Relaxed structures: R-3 CaSnO3(0001) on Fm-3m PbTe(111)

3 cells of CaSnO3(0001) on 4 of PbTe(111), with [01-10] along [01-1]; the film is strained by −3.5% and −3.5% in the plane and +3.2% along its normal. The learned potential PET-MAD placed the film on the substrate, for up to three pairs of terminations. DFT then relaxed up to 6 Å on each side of the interface, with the rest of the substrate held and the rest of the film rigid, and the same atoms of each slab alone.

The interface (24 Ca, 72 O, 24 Pb, 24 Sn and 24 Te atoms), relaxed in r2SCAN+rVV10:
168
Lattice="4.6017 7.9703 0 -9.2034 0 0 0 0 56" pbc="T T F"
Pb -4.591 0.081 6.558
Pb 0.011 0.081 6.558
Te -4.608 2.635 8.044
Te -0.006 2.635 8.044
Te -2.294 6.653 8.028
Te 2.307 6.653 8.028
Pb -6.903 1.402 9.797
Pb -2.301 1.402 9.797
Pb -4.594 5.352 10.124
Pb 0.008 5.352 10.124
Te -4.602 0 11.856
Te 0 0 11.856
Te -2.301 3.985 11.856
Te 2.301 3.985 11.856
Pb -4.602 2.657 13.734
Pb 0 2.657 13.734
Pb -2.301 6.642 13.734
Pb 2.301 6.642 13.734
Te -6.902 1.328 15.613
Te -2.301 1.328 15.613
Te -4.602 5.314 15.613
Te 0 5.314 15.613
Pb -4.602 0 17.491
Pb 0 0 17.491
Pb -2.301 3.985 17.491
Pb 2.301 3.985 17.491
Te -4.602 2.657 19.37
Te 0 2.657 19.37
Te -2.301 6.642 19.37
Te 2.301 6.642 19.37
Pb -6.902 1.328 21.249
Pb -2.301 1.328 21.249
Pb -4.602 5.314 21.249
Pb 0 5.314 21.249
Te -4.614 0.027 23
Te 0.003 0.015 23.132
Te -2.317 3.942 23.188
Te 2.271 3.982 23.161
Pb 2.204 6.713 24.876
Pb -4.63 2.543 25.039
Pb -2.163 6.613 24.951
Pb -0.038 2.58 25.172
Te -4.642 5.39 26.362
Te 0.105 5.289 27.016
Te -2.356 1.363 27.095
Te -7.087 1.114 27.154
Pb -2.5 4.374 28.407
Pb -6.33 3.611 28.73
Ca -5.062 6.618 29.153
Ca -0.277 2.231 29.477
Ca -0.332 7.696 29.462
O -5.028 2.996 30.505
O -1.951 3.32 30.532
O 1.381 3.277 30.516
O -3.265 5.964 30.458
O -0.378 0.359 30.564
O -3.258 0.589 30.612
O -6.577 0.678 30.649
O -0.418 5.752 30.573
O 2.582 6.021 30.554
Sn -3.427 2.337 31.577
Sn 1.166 5.027 31.6
Sn -3.383 7.646 31.664
Sn -1.891 5.011 31.793
Sn -6.472 2.323 31.876
Sn 2.683 7.661 31.878
O -2.116 1.421 32.927
O -6.75 4.047 32.906
O -3.263 3.951 32.852
O -0.299 4.334 32.893
O -4.899 7.021 32.934
O -7.853 1.288 32.962
O -4.872 1.727 32.962
O 1.351 6.584 32.969
O -2.152 6.658 32.969
Ca -0.359 2.355 33.94
Ca -4.963 4.993 33.904
Ca -0.373 7.661 33.93
Ca -3.427 2.345 34.761
Ca 1.168 5.001 34.767
Ca -3.441 7.656 34.793
O -3.524 0.353 35.777
O -6.267 0.607 35.776
O -0.513 0.761 35.777
O 1.078 3.01 35.777
O -1.665 3.264 35.776
O -5.114 3.417 35.777
O -3.524 5.667 35.777
O 2.936 5.92 35.776
O -0.513 6.074 35.777
Sn -6.502 2.345 36.795
Sn -1.901 5.002 36.795
Sn 2.701 7.658 36.795
Sn -0.367 2.345 37.141
Sn -4.968 5.001 37.141
Sn -0.367 7.658 37.141
O -1.754 1.272 38.16
O -5.204 1.425 38.16
O -7.946 1.681 38.16
O -6.355 3.929 38.16
O -0.602 4.082 38.16
O -3.345 4.337 38.16
O -1.754 6.585 38.16
O -5.204 6.739 38.16
O 1.257 6.994 38.16
Ca -3.433 2.346 39.184
Ca 1.168 5.002 39.184
Ca -3.433 7.659 39.184
Ca -6.502 2.344 39.999
Ca -1.9 5.001 39.999
Ca 2.702 7.658 39.999
O -6.591 0.353 41.025
O -0.131 0.607 41.023
O -3.581 0.761 41.024
O -1.99 3.01 41.025
O -4.733 3.264 41.023
O 1.021 3.417 41.024
O 2.612 5.667 41.025
O -0.131 5.92 41.023
O -3.581 6.074 41.024
Sn -0.367 2.345 42.042
Sn -4.968 5.002 42.042
Sn -0.367 7.658 42.042
Sn -3.434 2.345 42.389
Sn 1.167 5.001 42.389
Sn -3.434 7.658 42.389
O -4.822 1.272 43.407
O -8.272 1.425 43.408
O -1.811 1.681 43.408
O -0.22 3.929 43.407
O -3.67 4.082 43.408
O -6.412 4.337 43.408
O -4.822 6.585 43.407
O 0.931 6.739 43.408
O -1.811 6.994 43.408
Ca -6.501 2.346 44.432
Ca -1.9 5.002 44.432
Ca 2.702 7.659 44.432
Ca -0.365 2.344 45.243
Ca -4.967 5.001 45.243
Ca -0.365 7.658 45.243
O -0.426 0.348 46.264
O -3.21 0.636 46.263
O -6.668 0.738 46.264
O -5.028 3.005 46.264
O 1.392 3.293 46.263
O -2.066 3.395 46.264
O -0.426 5.662 46.264
O -3.21 5.95 46.263
O 2.536 6.052 46.264
Sn -3.435 2.345 47.374
Sn 1.167 5.002 47.374
Sn -3.435 7.658 47.374
Sn -6.502 2.346 47.568
Sn -1.9 5.003 47.568
Sn 2.701 7.66 47.568
O -7.87 1.317 48.643
O -2.11 1.387 48.645
O -4.927 1.677 48.644
O -6.711 4.044 48.645
O -3.269 3.974 48.643
O -0.325 4.334 48.644
O 1.333 6.63 48.643
O -2.11 6.701 48.645
O -4.927 6.99 48.644
Ca -0.367 2.347 49.441
Ca -4.969 5.003 49.441
Ca -0.367 7.66 49.441

The strained slab of R-3 CaSnO3(0001) alone (24 Ca, 72 O and 24 Sn atoms), relaxed in r2SCAN+rVV10:
120
Lattice="4.6017 7.9703 0 -9.2034 0 0 0 0 33.6" pbc="T T F"
Ca -0.387 2.341 6.983
Ca -4.988 4.997 6.984
Ca -0.387 7.654 6.983
O -0.425 0.342 7.738
O -6.701 0.716 7.737
O -3.238 0.65 7.737
O -5.027 2.998 7.739
O 1.364 3.307 7.737
O -2.099 3.373 7.737
O -0.425 5.655 7.738
O -3.238 5.964 7.738
O 2.503 6.03 7.738
Sn -3.454 2.341 8.823
Sn 1.147 4.997 8.823
Sn -3.455 7.654 8.823
Sn -6.523 2.341 9.007
Sn -1.921 4.997 9.007
Sn 2.681 7.655 9.007
O -7.895 1.297 10.117
O -2.138 1.394 10.117
O -4.933 1.674 10.117
O -3.293 3.954 10.117
O -6.74 4.051 10.117
O -0.331 4.33 10.117
O 1.309 6.611 10.117
O -2.138 6.708 10.117
O -4.932 6.987 10.117
Ca -0.387 2.34 11.152
Ca -4.989 4.997 11.152
Ca -0.387 7.654 11.152
Ca -3.455 2.34 11.965
Ca 1.147 4.997 11.965
Ca -3.455 7.654 11.965
O -3.543 0.349 12.984
O -6.287 0.602 12.983
O -0.533 0.756 12.984
O 1.058 3.006 12.984
O -1.685 3.259 12.983
O -5.134 3.413 12.984
O -3.543 5.662 12.984
O 2.916 5.916 12.983
O -0.533 6.07 12.984
Sn -6.522 2.34 14.002
Sn -1.921 4.997 14.002
Sn 2.681 7.654 14.002
Sn -0.387 2.34 14.348
Sn -4.988 4.997 14.348
Sn -0.387 7.654 14.348
O -1.774 1.267 15.367
O -5.224 1.421 15.367
O -7.966 1.676 15.367
O -6.375 3.924 15.367
O -0.622 4.078 15.367
O -3.365 4.333 15.367
O -1.774 6.581 15.367
O -5.224 6.735 15.367
O 1.237 6.99 15.367
Ca -3.453 2.341 16.392
Ca 1.148 4.998 16.392
Ca -3.453 7.655 16.392
Ca -6.522 2.34 17.206
Ca -1.92 4.997 17.206
Ca 2.682 7.653 17.206
O -6.611 0.349 18.232
O -0.151 0.602 18.23
O -3.6 0.756 18.232
O -2.01 3.006 18.232
O -4.753 3.259 18.23
O 1.001 3.413 18.232
O 2.592 5.662 18.232
O -0.151 5.916 18.23
O -3.6 6.07 18.232
Sn -0.387 2.34 19.25
Sn -4.988 4.997 19.25
Sn -0.387 7.654 19.25
Sn -3.454 2.34 19.596
Sn 1.147 4.997 19.596
Sn -3.454 7.654 19.596
O -4.841 1.267 20.614
O -8.292 1.421 20.615
O -1.831 1.676 20.615
O -0.24 3.924 20.614
O -3.69 4.078 20.615
O -6.432 4.333 20.615
O -4.841 6.581 20.614
O 0.911 6.735 20.615
O -1.831 6.99 20.615
Ca -6.521 2.341 21.639
Ca -1.92 4.998 21.639
Ca 2.682 7.655 21.639
Ca -0.385 2.34 22.451
Ca -4.987 4.997 22.451
Ca -0.385 7.653 22.451
O -0.446 0.344 23.471
O -3.229 0.631 23.47
O -6.687 0.734 23.471
O -5.048 3.001 23.471
O 1.372 3.288 23.47
O -2.086 3.39 23.471
O -0.446 5.657 23.471
O -3.229 5.945 23.47
O 2.516 6.047 23.471
Sn -3.455 2.34 24.582
Sn 1.147 4.997 24.582
Sn -3.455 7.654 24.582
Sn -6.522 2.341 24.775
Sn -1.92 4.998 24.775
Sn 2.681 7.655 24.775
O -7.89 1.312 25.85
O -3.289 3.969 25.85
O 1.313 6.626 25.85
O -2.13 1.383 25.852
O -4.947 1.672 25.852
O -6.731 4.04 25.852
O -0.345 4.329 25.852
O -2.13 6.696 25.852
O -4.946 6.986 25.852
Ca -0.387 2.342 26.648
Ca -4.989 4.999 26.648
Ca -0.387 7.656 26.648
